Relaxed crystal structures

ZrNI (Pmmn), relaxed in r2SCAN+rVV10:
{"group": "Pmmn", "origin": 2, "cell": {"a": 3.746, "b": 4.1, "c": 9.475}, "sites": [["Zr", "2a", 0.25, 0.25, 0.0902], ["N", "2b", 0.25, 0.75, 0.0246], ["I", "2b", 0.25, 0.75, 0.6668]]}

ZrNBr (R-3m), relaxed in r2SCAN+rVV10:
{"group": "R-3m", "cell": {"a": 3.641, "c": 29.342}, "sites": [["Zr", "6c", 0, 0, 0.1224], ["N", "6c", 0, 0, 0.1961], ["Br", "6c", 0, 0, 0.3884]]}

ZrP2Se6 (R3), relaxed in r2SCAN+rVV10:
{"group": "R3", "cell": {"a": 6.484, "c": 20.136}, "sites": [["Zr", "3a", 0, 0, 0], ["P", "3a", 0, 0, 0.2771], ["P", "3a", 0, 0, 0.387], ["Se", "9b", 0.0028, 0.3598, 0.752], ["Se", "9b", 0.0066, 0.6397, 0.5794]]}
